Relaxed structures from a DFT study of Cp adsorbed on Al/Co-terminated CoAl(110)

They can include metastable forms and reference structures, such as a clean host or a free molecule. Learned potentials proposed many of the starting structures, and made any amorphous part.

A slab (Al32C5Co32H5), relaxed in rev-vdW-DF2 with the first 32 atoms held:
74
Lattice="9.8332 0 0 -3.2777 9.2708 0 0 0 22.5" pbc="T T F"
Al 0 0 6
Co 2.458 0 6
Al 4.917 0 6
Co 7.375 0 6
Co -0.819 2.318 6
Al 1.639 2.318 6
Co 4.097 2.318 6
Al 6.555 2.318 6
Al -1.639 4.635 6
Co 0.819 4.635 6
Al 3.278 4.635 6
Co 5.736 4.635 6
Co -2.458 6.953 6
Al 0 6.953 6
Co 2.458 6.953 6
Al 4.917 6.953 6
Co 0.819 1.159 8.007
Al 3.278 1.159 8.007
Co 5.736 1.159 8.007
Al 8.194 1.159 8.007
Al 0 3.477 8.007
Co 2.458 3.477 8.007
Al 4.917 3.477 8.007
Co 7.375 3.477 8.007
Co -0.819 5.794 8.007
Al 1.639 5.794 8.007
Co 4.097 5.794 8.007
Al 6.555 5.794 8.007
Al -1.639 8.112 8.007
Co 0.819 8.112 8.007
Al 3.278 8.112 8.007
Co 5.736 8.112 8.007
Co 2.453 0.003 9.983
Al 4.909 0.005 10.011
Co -0.809 2.316 9.984
Al 1.64 2.317 10.004
Co 4.092 2.322 9.983
Al 6.561 2.322 9.994
Al -1.631 4.63 10.007
Co 0.824 4.627 9.984
Al 3.28 4.635 10.04
Co 5.726 4.643 10.002
Al -0.002 6.947 9.994
Co 2.476 6.949 10.037
Co 7.364 6.96 10.002
Al -3.277 9.268 10.04
Co 4.107 9.255 10.037
Al 4.916 6.953 10.079
Co 0.845 1.193 11.941
Co 5.73 1.215 11.908
Co 2.434 3.441 11.941
Co 7.373 3.464 11.924
Co -0.808 5.8 11.924
Co 0.765 8.099 11.908
Al 3.286 1.153 12.121
Al 8.208 1.177 12.076
Al -0.016 3.487 12.149
Al 4.909 3.475 12.088
Al 1.626 5.775 12.076
Co 4.11 5.784 12.094
Al 6.598 5.764 12.06
Al -1.639 8.119 12.088
Co 5.75 8.101 12.094
Al 3.192 8.173 12.126
C 5.003 5.972 13.982
C 5.87 7.192 13.982
C 3.631 6.414 14.062
C 4.999 8.342 14.062
C 3.597 7.887 14.173
H 8.6 0.002 14.533
H 5.339 5.057 14.477
H 2.86 5.801 14.533
H 6.845 7.177 14.476
H 2.898 8.384 14.848

A slab (Al32C5Co32H5), relaxed in rev-vdW-DF2 with the first 32 atoms held:
74
Lattice="9.8332 0 0 -3.2777 9.2708 0 0 0 22.5" pbc="T T F"
Al 0 0 6
Co 2.458 0 6
Al 4.917 0 6
Co 7.375 0 6
Co -0.819 2.318 6
Al 1.639 2.318 6
Co 4.097 2.318 6
Al 6.555 2.318 6
Al -1.639 4.635 6
Co 0.819 4.635 6
Al 3.278 4.635 6
Co 5.736 4.635 6
Co -2.458 6.953 6
Al 0 6.953 6
Co 2.458 6.953 6
Al 4.917 6.953 6
Co 0.819 1.159 8.007
Al 3.278 1.159 8.007
Co 5.736 1.159 8.007
Al 8.194 1.159 8.007
Al 0 3.477 8.007
Co 2.458 3.477 8.007
Al 4.917 3.477 8.007
Co 7.375 3.477 8.007
Co -0.819 5.794 8.007
Al 1.639 5.794 8.007
Co 4.097 5.794 8.007
Al 6.555 5.794 8.007
Al -1.639 8.112 8.007
Co 0.819 8.112 8.007
Al 3.278 8.112 8.007
Co 5.736 8.112 8.007
Co 2.445 0.001 10.012
Al 4.918 0.004 9.993
Co -0.807 2.307 10.003
Co 4.089 2.323 9.989
Al 6.544 2.326 10.014
Co 0.824 4.629 9.987
Al 3.277 4.636 10.011
Co 5.728 4.641 9.989
Al 8.191 4.632 9.993
Al 0.009 6.946 10.011
Co -2.463 6.965 10.012
Co 2.466 6.951 9.987
Co 4.111 9.263 10.003
Al 0.001 -0.001 10.062
Al 1.635 2.313 10.05
Al 4.919 6.958 10.05
Co 5.704 1.142 11.928
Co 2.47 3.511 11.949
Co 7.38 3.512 11.928
Co -0.838 5.761 11.91
Co 4.068 5.771 11.949
Co 0.844 8.14 11.91
Al 8.12 1.211 12.05
Co 0.789 1.145 12.089
Al 3.268 1.177 12.089
Al 0 3.487 12.102
Al 4.93 3.467 12.141
Al 1.613 5.813 12.126
Al 6.535 5.797 12.089
Al -1.567 8.061 12.119
Al 3.267 8.108 12.101
Co 5.738 8.146 12.09
C 9.378 0.313 13.892
C 0.908 0.813 14.125
C 6.089 8.132 14.127
H 8.528 0.912 14.256
H 1.087 1.791 14.576
H 5.228 7.633 14.575
C -2.39 7.794 14.561
C -1.595 8.923 14.56
H -2.062 6.791 14.836
H -0.539 8.952 14.834

A slab (Al32C5Co32H5), relaxed in rev-vdW-DF2 with the first 32 atoms held:
74
Lattice="9.8332 0 0 -3.2777 9.2708 0 0 0 22.5" pbc="T T F"
Al 0 0 6
Co 2.458 0 6
Al 4.917 0 6
Co 7.375 0 6
Co -0.819 2.318 6
Al 1.639 2.318 6
Co 4.097 2.318 6
Al 6.555 2.318 6
Al -1.639 4.635 6
Co 0.819 4.635 6
Al 3.278 4.635 6
Co 5.736 4.635 6
Co -2.458 6.953 6
Al 0 6.953 6
Co 2.458 6.953 6
Al 4.917 6.953 6
Co 0.819 1.159 8.007
Al 3.278 1.159 8.007
Co 5.736 1.159 8.007
Al 8.194 1.159 8.007
Al 0 3.477 8.007
Co 2.458 3.477 8.007
Al 4.917 3.477 8.007
Co 7.375 3.477 8.007
Co -0.819 5.794 8.007
Al 1.639 5.794 8.007
Co 4.097 5.794 8.007
Al 6.555 5.794 8.007
Al -1.639 8.112 8.007
Co 0.819 8.112 8.007
Al 3.278 8.112 8.007
Co 5.736 8.112 8.007
Co 7.363 0.008 10.002
Al 1.63 2.324 10.01
Co 4.106 2.304 10.036
Al 6.555 2.316 10.04
Co 9.007 2.322 9.982
Al -1.638 4.635 10.004
Co 0.813 4.641 9.983
Al 3.283 4.641 9.994
Co 5.745 4.634 9.984
Co -2.454 6.945 9.985
Al 4.924 6.948 10.008
Al 0.002 6.955 10.041
Co 2.447 6.962 10.002
Co -0.803 9.268 10.037
Al 6.552 9.264 9.994
Al 4.915 0.001 10.079
Co 0.76 1.147 11.906
Co 2.449 3.536 11.906
Co 7.398 3.512 11.941
Co -0.845 5.761 11.941
Co 4.093 5.783 11.924
Co 5.745 8.12 11.924
Al 3.187 1.222 12.122
Co 5.745 1.153 12.094
Al 8.19 1.167 12.087
Al 0.006 3.472 12.121
Al 4.928 3.497 12.076
Al 1.629 5.795 12.088
Al 6.538 5.807 12.149
Al -1.654 8.094 12.077
Co 0.832 8.107 12.096
Al 3.318 8.084 12.06
C 5.863 0.259 13.984
C 1.725 8.304 13.983
C 4.986 1.403 14.06
C 0.351 8.738 14.062
C 3.587 0.941 14.169
H 6.837 0.249 14.48
H 5.304 2.337 14.53
H 2.068 7.392 14.479
H -0.418 8.123 14.535
H 2.88 1.438 14.837

A slab (Al32C5Co32H5), relaxed in rev-vdW-DF2 with the first 32 atoms held:
74
Lattice="9.8332 0 0 -3.2777 9.2708 0 0 0 22.5" pbc="T T F"
Al 0 0 6
Co 2.458 0 6
Al 4.917 0 6
Co 7.375 0 6
Co -0.819 2.318 6
Al 1.639 2.318 6
Co 4.097 2.318 6
Al 6.555 2.318 6
Al -1.639 4.635 6
Co 0.819 4.635 6
Al 3.278 4.635 6
Co 5.736 4.635 6
Co -2.458 6.953 6
Al 0 6.953 6
Co 2.458 6.953 6
Al 4.917 6.953 6
Co 0.819 1.159 8.007
Al 3.278 1.159 8.007
Co 5.736 1.159 8.007
Al 8.194 1.159 8.007
Al 0 3.477 8.007
Co 2.458 3.477 8.007
Al 4.917 3.477 8.007
Co 7.375 3.477 8.007
Co -0.819 5.794 8.007
Al 1.639 5.794 8.007
Co 4.097 5.794 8.007
Al 6.555 5.794 8.007
Al -1.639 8.112 8.007
Co 0.819 8.112 8.007
Al 3.278 8.112 8.007
Co 5.736 8.112 8.007
Co 4.114 2.345 9.937
Co 7.371 0.012 10.025
Al 9.829 0.008 10.043
Co -0.81 2.302 10.029
Al 1.618 2.328 10.032
Al 6.556 2.309 10.046
Co 0.828 4.629 10.017
Al 3.265 4.637 10.046
Co 5.737 4.645 9.979
Al 8.188 4.637 10.016
Al 0.005 6.949 10.038
Co 2.445 6.952 10.022
Al 4.913 6.954 10.017
Co 7.369 6.953 9.986
Co -0.839 9.254 9.953
Al 1.664 9.251 10.015
Al 3.321 1.161 11.749
Co -0.841 5.789 11.949
Co 5.717 8.107 11.945
Co 5.667 1.134 12.043
Al 4.924 3.51 12.03
Co 7.366 3.494 11.953
Co 4.103 5.81 11.952
Al -1.647 8.108 12.043
Co 0.806 8.135 12.021
Co 0.868 1.173 12.111
Co 2.456 3.416 12.052
Al -0.041 3.501 12.099
Al 1.632 5.781 12.149
Al 6.551 5.802 12.147
Al 3.285 8.099 12.132
Al 8.178 1.168 12.154
C 4.115 1.252 13.694
C 0.018 9.249 13.701
C 1.83 0.398 13.832
C 3.131 2.431 13.79
C 1.773 1.855 13.923
H 5.012 1.268 14.326
H 0.371 8.458 14.377
H 3.418 3.232 14.481
H -2.096 9.079 14.489
H 1.039 2.351 14.561
